Relaxed structures: P-6c2 BaTiSi3O9(0001) on R-3 CrBr3(0001)

2 cells of BaTiSi3O9(0001) on 2 of CrBr3(0001), with [1-210] along [1-210]; the film is strained by −4.6% and −4.6% in the plane and +4.0% along its normal. The learned potential PET-MAD placed the film on the substrate, for up to three pairs of terminations. DFT then relaxed up to 6 Å on each side of the interface, with the rest of the substrate held and the rest of the film rigid, and the same atoms of each slab alone.

The interface (8 Ba, 36 Br, 12 Cr, 72 O, 24 Si and 8 Ti atoms), relaxed in r2SCAN+rVV10:
160
Lattice="6.3244 0 0 0 10.9542 0 0 0 51.2" pbc="T T F"
Br 4.101 0.005 6.847
Br 1.116 1.923 6.847
Br 4.27 3.549 6.847
Br 0.938 5.482 6.847
Br 4.278 7.4 6.847
Br 1.108 9.026 6.847
Cr 3.162 1.826 8.286
Cr 0 3.651 8.278
Cr 0 7.303 8.286
Cr 3.162 9.129 8.278
Br 5.217 1.928 9.716
Br 2.046 3.554 9.716
Br 5.386 5.472 9.716
Br 2.055 7.405 9.716
Br 5.208 9.031 9.716
Br 2.224 10.949 9.716
Br 4.278 0.098 12.969
Br 1.108 1.723 12.969
Br 4.101 3.656 12.969
Br 1.116 5.575 12.969
Br 4.27 7.2 12.969
Br 0.938 9.133 12.969
Cr 0 0 14.408
Cr 3.162 1.826 14.4
Cr 3.162 5.477 14.408
Cr 0 7.303 14.4
Br 2.055 0.103 15.838
Br 5.208 1.728 15.838
Br 2.224 3.646 15.838
Br 5.217 5.58 15.838
Br 2.046 7.205 15.838
Br 5.386 9.123 15.838
Br 0.939 1.835 19.1
Br 4.278 3.747 19.103
Br 1.103 5.378 19.096
Br 4.101 7.308 19.09
Br 1.122 9.229 19.093
Br 4.267 10.858 19.096
Cr 6.324 0 20.52
Cr 0.005 3.65 20.545
Cr 3.152 5.478 20.521
Cr 3.167 9.122 20.534
Br 5.23 9.209 21.936
Br 5.378 1.816 21.985
Br 2.052 3.756 21.968
Br 5.207 5.383 21.984
Br 2.228 7.298 21.964
Br 2.055 10.871 21.972
O 0.324 7.756 24.471
O 4.113 0.027 24.687
O 2.896 2.557 24.691
Ba 0.159 10.663 25.06
Ti 3.47 1.268 25.742
Ba 3.259 4.68 25.861
Ti 0.249 7.299 26.076
O 5.173 1.556 26.65
O 5.688 5.763 26.715
O 2.235 0.155 26.797
O 1.911 7.03 26.874
O 5.883 8.742 26.969
O 2.95 2.632 27.351
O 1.281 4.499 28.021
Si 5.32 2.195 28.129
O 5.034 3.814 28.155
Si 6.069 5.054 28.156
Si 2.689 10.58 28.241
O 3.93 7.532 28.294
Si 2.318 7.666 28.318
Si 5.012 8.74 28.338
O 4.275 10.169 28.293
O 0.585 2.009 28.44
Si 1.861 2.983 28.439
O 1.859 9.199 28.449
O 4.741 1.581 29.507
O 5.773 5.845 29.524
O 2.415 0.453 29.59
O 1.78 6.946 29.636
O 5.835 8.56 29.696
O 2.482 3.134 29.907
Ti 3.383 1.652 30.799
Ba 3.384 5.307 30.803
Ti 0.221 7.129 30.799
Ba 0.222 10.784 30.803
O 4.228 0.365 31.96
O 1.844 1.57 31.957
O 4.078 3.026 31.957
O 1.066 5.843 31.96
O 5.006 7.047 31.957
O 0.915 8.503 31.957
O 6.083 2.017 33.344
Si 1.373 2.227 33.343
Si 4.881 3.108 33.342
O 1.726 3.812 33.342
O 5.514 4.607 33.341
Si 0.735 5.102 33.343
O 2.921 7.494 33.344
Si 4.535 7.704 33.343
Si 1.719 8.585 33.342
O 4.888 9.289 33.342
O 2.352 10.084 33.341
Si 3.897 10.58 33.343
O 4.229 0.364 34.728
O 1.845 1.566 34.726
O 4.076 3.026 34.725
O 1.067 5.841 34.728
O 5.007 7.043 34.726
O 0.914 8.504 34.725
Ti 3.384 1.653 35.886
Ba 3.384 5.308 35.89
Ti 0.222 7.13 35.886
Ba 0.222 10.785 35.89
O 2.537 0.371 37.048
O 4.923 1.57 37.045
O 2.691 3.027 37.044
O 5.699 5.848 37.048
O 1.761 7.047 37.045
O 5.853 8.504 37.044
O 0.685 2.016 38.429
Si 5.395 2.229 38.429
Si 1.886 3.108 38.429
O 5.043 3.813 38.426
O 1.253 4.607 38.427
Si 6.034 5.104 38.429
O 3.847 7.493 38.429
Si 2.233 7.706 38.429
Si 5.048 8.585 38.429
O 1.881 9.29 38.426
O 4.415 10.084 38.427
Si 2.872 10.582 38.429
O 2.42 0.422 39.745
O 1.729 6.945 39.739
O 4.935 1.526 39.825
O 2.769 3.113 39.781
O 5.622 5.869 39.794
O 5.925 8.517 39.79
Ti 3.316 1.623 40.806
Ti 0.248 7.082 40.975
Ba 3.399 5.557 41.181
Ba 0.114 10.592 41.349
O 1.687 1.841 41.893
O 0.697 5.304 41.947
O 3.785 0.212 41.986
O 1.554 7.804 42.11
O 5.163 7.714 42.185
O 4.272 2.976 42.252
Si 5.362 3.084 43.337
Si 1.695 2.166 43.454
Si 0.922 5.067 43.523
Si 3.281 10.697 43.464
O 1.999 9.728 43.602
Si 4.942 8.329 43.724
O 0.032 1.909 43.781
O 1.902 3.743 43.798
Si 1.748 7.967 43.753
O 4.668 9.976 43.928
O 5.724 4.475 44.023
O 3.463 7.739 44.148
O 2.762 1.181 44.199
O 1.569 6.297 44.257
O 0.12 8.233 44.35

The strained slab of P-6c2 BaTiSi3O9(0001) alone (8 Ba, 72 O, 24 Si and 8 Ti atoms), relaxed in r2SCAN+rVV10:
112
Lattice="6.3244 0 0 0 10.9542 0 0 0 33.6" pbc="T T F"
O 0.352 7.834 6.859
O 4.112 0.081 7.028
O 2.823 2.601 7.141
Ba 0.141 10.683 7.431
Ti 3.451 1.282 8.117
Ba 3.261 4.683 8.351
Ti 0.263 7.338 8.451
O 5.164 1.565 9.014
O 5.72 5.787 9.092
O 2.237 0.14 9.168
O 1.909 7.045 9.273
O 5.885 8.769 9.357
O 2.986 2.587 9.816
O 1.297 4.484 10.403
Si 5.284 2.21 10.496
O 5.038 3.84 10.511
Si 6.091 5.067 10.529
Si 2.687 10.591 10.624
O 3.934 7.544 10.675
Si 2.321 7.679 10.716
Si 5.015 8.753 10.727
O 4.275 10.181 10.692
O 0.557 2.011 10.804
Si 1.849 2.959 10.853
O 1.861 9.21 10.853
O 4.733 1.61 11.897
O 5.789 5.846 11.903
O 2.406 0.473 11.967
O 1.791 6.953 12.033
O 5.836 8.56 12.084
O 2.443 3.136 12.328
Ti 3.384 1.652 13.19
Ba 3.384 5.306 13.194
Ti 0.221 7.129 13.19
Ba 0.222 10.783 13.194
O 1.845 1.57 14.348
O 4.078 3.026 14.348
O 5.007 7.047 14.348
O 0.916 8.503 14.348
O 4.228 0.365 14.351
O 1.066 5.842 14.351
O 6.083 2.017 15.735
Si 1.374 2.226 15.734
Si 4.882 3.107 15.733
O 1.727 3.812 15.733
O 5.514 4.607 15.732
Si 0.735 5.102 15.734
O 2.921 7.494 15.735
Si 4.536 7.703 15.734
Si 1.72 8.585 15.733
O 4.889 9.289 15.733
O 2.352 10.084 15.732
Si 3.897 10.579 15.734
O 4.23 0.364 17.118
O 1.845 1.566 17.117
O 4.077 3.026 17.116
O 1.068 5.841 17.118
O 5.008 7.043 17.117
O 0.914 8.503 17.116
Ti 3.385 1.653 18.277
Ba 3.384 5.307 18.28
Ti 0.222 7.13 18.277
Ba 0.222 10.784 18.28
O 2.537 0.371 19.439
O 4.924 1.57 19.436
O 2.692 3.027 19.435
O 5.7 5.848 19.439
O 1.762 7.047 19.436
O 5.854 8.504 19.435
O 0.685 2.016 20.82
Si 5.396 2.228 20.82
Si 1.887 3.107 20.82
O 5.043 3.813 20.817
O 1.254 4.606 20.818
Si 6.034 5.104 20.82
O 3.847 7.493 20.82
Si 2.233 7.705 20.82
Si 5.049 8.584 20.82
O 1.881 9.29 20.817
O 4.416 10.084 20.818
Si 2.872 10.581 20.82
O 2.42 0.421 22.136
O 1.73 6.944 22.13
O 4.936 1.526 22.215
O 2.77 3.112 22.172
O 5.622 5.869 22.185
O 5.926 8.517 22.18
Ti 3.317 1.623 23.197
Ti 0.248 7.082 23.366
Ba 3.399 5.556 23.572
Ba 0.115 10.592 23.74
O 1.688 1.84 24.284
O 0.697 5.304 24.337
O 3.785 0.212 24.377
O 1.555 7.804 24.501
O 4.272 2.976 24.643
O 5.164 7.714 24.576
Si 5.363 3.084 25.728
Si 1.695 2.165 25.845
Si 0.923 5.067 25.913
Si 3.282 10.697 25.855
O 2 9.728 25.993
Si 1.748 7.967 26.144
Si 4.943 8.329 26.115
O 0.032 1.908 26.171
O 1.902 3.742 26.189
O 4.669 9.976 26.319
O 5.725 4.475 26.414
O 3.464 7.739 26.539
O 2.763 1.181 26.59
O 1.569 6.297 26.648
O 0.121 8.232 26.74

The interface (8 Ba, 36 Br, 12 Cr, 72 O, 24 Si and 8 Ti atoms), relaxed in r2SCAN+rVV10:
160
Lattice="6.3244 0 0 0 10.9542 0 0 0 51.2" pbc="T T F"
Br 4.101 0.005 6.675
Br 1.116 1.923 6.675
Br 4.27 3.549 6.675
Br 0.938 5.482 6.675
Br 4.278 7.4 6.675
Br 1.108 9.026 6.675
Cr 3.162 1.826 8.114
Cr 0 3.651 8.106
Cr 0 7.303 8.114
Cr 3.162 9.129 8.106
Br 5.217 1.928 9.544
Br 2.046 3.554 9.544
Br 5.386 5.472 9.544
Br 2.055 7.405 9.544
Br 5.208 9.031 9.544
Br 2.224 10.949 9.544
Br 4.278 0.098 12.797
Br 1.108 1.723 12.797
Br 4.101 3.656 12.797
Br 1.116 5.575 12.797
Br 4.27 7.2 12.797
Br 0.938 9.133 12.797
Cr 0 0 14.236
Cr 3.162 1.826 14.228
Cr 3.162 5.477 14.236
Cr 0 7.303 14.228
Br 2.055 0.103 15.666
Br 5.208 1.728 15.666
Br 2.224 3.646 15.666
Br 5.217 5.58 15.666
Br 2.046 7.205 15.666
Br 5.386 9.123 15.666
Br 0.937 1.825 18.924
Br 4.276 3.747 18.919
Br 1.11 5.376 18.915
Br 4.104 7.311 18.927
Br 1.114 9.225 18.933
Br 4.272 10.848 18.935
Cr 6.322 0.013 20.364
Cr 0 3.656 20.357
Cr 3.162 5.472 20.351
Cr 3.155 9.121 20.366
Br 5.394 1.823 21.802
Br 2.047 3.751 21.776
Br 5.212 5.372 21.781
Br 2.234 7.292 21.8
Br 5.22 9.227 21.822
Br 2.056 10.855 21.797
O 3.485 4.05 24.638
O 2.021 2.132 24.729
O 0.813 7.968 24.8
O 0.126 3.572 24.854
O 4.174 0.315 24.974
O 5.244 5.805 25.099
Si 1.847 3.804 25.228
O 3.532 8.694 25.155
O 1.673 10.541 25.227
Si 4.979 4.159 25.284
O 1.599 5.56 25.342
Si 2.662 0.902 25.476
Si 0.319 6.527 25.53
Si 1.889 8.957 25.53
Si 4.556 9.848 25.586
O 5.622 9.725 26.698
O 4.758 3.545 26.814
O 2.039 3.66 26.876
O 6.176 6.967 27.025
O 2.879 1.163 27.052
O 1.918 8.635 27.093
Ba 3.493 6.438 27.65
Ba 0.184 1.383 27.787
Ti 3.334 2.919 28.013
Ti 0.28 8.419 28.175
O 4.292 1.709 29.194
O 1.851 2.786 29.24
O 3.991 4.353 29.199
O 1.177 7.226 29.249
O 4.989 8.316 29.163
O 0.829 9.908 29.197
O 2.338 0.446 30.554
Si 3.882 0.944 30.556
O 6.069 3.332 30.556
Si 1.359 3.545 30.557
Si 4.868 4.424 30.556
O 1.711 5.129 30.554
O 5.5 5.923 30.554
Si 0.72 6.421 30.556
O 2.907 8.809 30.556
Si 4.521 9.022 30.557
Si 1.705 9.901 30.556
O 4.873 10.606 30.554
O 4.217 1.682 31.941
O 1.831 2.886 31.941
O 4.062 4.346 31.94
O 1.055 7.159 31.941
O 4.993 8.363 31.941
O 0.9 9.823 31.94
Ba 0.208 1.146 33.104
Ti 3.371 2.969 33.099
Ba 3.37 6.623 33.104
Ti 0.208 8.446 33.099
O 2.526 1.682 34.26
O 4.91 2.887 34.258
O 2.676 4.342 34.258
O 5.688 7.159 34.26
O 1.747 8.364 34.258
O 5.838 9.819 34.258
O 4.402 0.446 35.642
Si 2.857 0.942 35.644
O 0.671 3.333 35.645
Si 5.381 3.543 35.644
Si 1.872 4.424 35.642
O 5.027 5.128 35.642
O 1.24 5.923 35.642
Si 6.019 6.419 35.644
O 3.833 8.81 35.645
Si 2.218 9.02 35.644
Si 5.035 9.901 35.642
O 1.865 10.605 35.642
O 2.524 1.68 37.028
O 4.909 2.883 37.027
O 2.678 4.343 37.026
O 5.687 7.157 37.028
O 1.747 8.36 37.027
O 5.84 9.82 37.026
Ba 0.208 1.147 38.19
Ti 3.37 2.969 38.187
Ba 3.37 6.624 38.19
Ti 0.208 8.446 38.187
O 1.146 9.938 39.051
O 4.078 4.395 39.295
O 1.808 2.794 39.351
O 1.185 7.276 39.419
O 4.128 1.689 39.471
O 5.182 8.406 39.475
O 1.729 5.058 40.522
Si 1.745 9.756 40.522
Si 4.903 4.587 40.649
O 3.035 8.805 40.57
O 5.988 3.381 40.693
Si 1.275 3.524 40.665
O 5.635 6.018 40.675
Si 3.827 0.906 40.844
Si 0.895 6.435 40.756
Si 4.631 9.008 40.874
O 4.882 10.636 40.851
O 2.297 0.327 40.97
O 0.62 9.387 41.572
O 4.048 4.602 42.025
O 1.679 2.9 42.113
O 1.336 6.928 42.219
O 4.193 1.62 42.287
O 4.76 8.368 42.357
Ti 3.334 3.171 42.923
Ba 0.354 0.515 43.029
Ti 0.142 8.086 43.264
Ba 3.452 6.551 43.927
O 0.787 9.398 44.247
O 5.778 6.91 44.37
O 3.251 3.636 44.521

The strained slab of P-6c2 BaTiSi3O9(0001) alone (8 Ba, 72 O, 24 Si and 8 Ti atoms), relaxed in r2SCAN+rVV10:
112
Lattice="6.3244 0 0 0 10.9542 0 0 0 33.6" pbc="T T F"
O 3.471 4.063 6.856
O 2.022 2.136 6.957
O 0.837 7.966 7.011
O 0.124 3.575 7.08
O 4.184 0.321 7.212
O 5.252 5.811 7.28
O 3.556 8.702 7.412
O 1.688 10.535 7.424
Si 1.842 3.805 7.459
Si 4.971 4.171 7.492
O 1.595 5.561 7.598
Si 2.662 0.905 7.698
Si 0.315 6.534 7.743
Si 1.899 8.956 7.753
Si 4.552 9.87 7.864
O 4.745 3.564 9.029
O 5.634 9.756 8.959
O 2.032 3.648 9.105
O 6.148 6.993 9.226
O 2.874 1.153 9.276
O 1.912 8.64 9.318
Ba 3.484 6.432 9.873
Ba 0.191 1.401 10.013
Ti 3.337 2.92 10.236
Ti 0.275 8.421 10.401
O 4.291 1.706 11.416
O 3.994 4.351 11.422
O 4.986 8.314 11.389
O 0.829 9.906 11.423
O 1.856 2.787 11.467
O 1.171 7.216 11.464
O 2.338 0.446 12.779
Si 3.882 0.943 12.781
O 6.068 3.332 12.781
Si 1.358 3.545 12.782
Si 4.867 4.423 12.781
O 1.71 5.129 12.778
O 5.5 5.923 12.779
Si 0.72 6.42 12.781
O 2.906 8.809 12.781
Si 4.52 9.022 12.782
Si 1.705 9.901 12.781
O 4.872 10.606 12.778
O 4.216 1.681 14.166
O 1.83 2.886 14.166
O 4.062 4.345 14.165
O 1.054 7.158 14.166
O 4.992 8.363 14.166
O 0.9 9.822 14.165
Ba 0.207 1.145 15.329
Ti 3.37 2.968 15.324
Ba 3.369 6.623 15.329
Ti 0.208 8.445 15.324
O 2.525 1.681 16.485
O 4.909 2.886 16.483
O 2.676 4.342 16.483
O 5.688 7.159 16.485
O 1.747 8.363 16.483
O 5.838 9.819 16.483
O 4.402 0.446 17.867
Si 2.856 0.941 17.869
O 0.67 3.333 17.87
Si 5.38 3.542 17.869
Si 1.872 4.424 17.867
O 5.027 5.128 17.867
O 1.24 5.923 17.867
Si 6.018 6.418 17.869
O 3.832 8.81 17.87
Si 2.218 9.02 17.869
Si 5.034 9.901 17.867
O 1.865 10.605 17.867
O 2.524 1.68 19.253
O 4.908 2.882 19.252
O 2.677 4.342 19.251
O 5.686 7.157 19.253
O 1.746 8.359 19.252
O 5.839 9.819 19.251
Ba 0.207 1.147 20.415
Ti 3.369 2.969 20.412
Ba 3.369 6.624 20.415
Ti 0.207 8.446 20.412
O 1.145 9.937 21.276
O 4.078 4.395 21.52
O 1.807 2.794 21.576
O 1.184 7.275 21.644
O 4.128 1.689 21.696
O 5.182 8.405 21.7
O 1.729 5.057 22.747
Si 1.745 9.756 22.747
O 3.035 8.805 22.795
O 5.987 3.381 22.917
Si 1.275 3.524 22.89
Si 4.903 4.587 22.873
O 5.634 6.018 22.9
Si 0.894 6.435 22.981
Si 3.827 0.906 23.069
Si 4.631 9.007 23.099
O 4.881 10.635 23.076
O 2.297 0.327 23.195
O 0.619 9.387 23.797
O 1.678 2.9 24.338
O 4.048 4.601 24.25
O 1.335 6.928 24.444
O 4.192 1.62 24.512
O 4.759 8.368 24.582
Ti 3.333 3.171 25.147
Ba 0.353 0.515 25.254
Ti 0.141 8.086 25.489
Ba 3.451 6.55 26.152
O 0.787 9.398 26.472
O 5.778 6.91 26.595
O 3.251 3.636 26.745
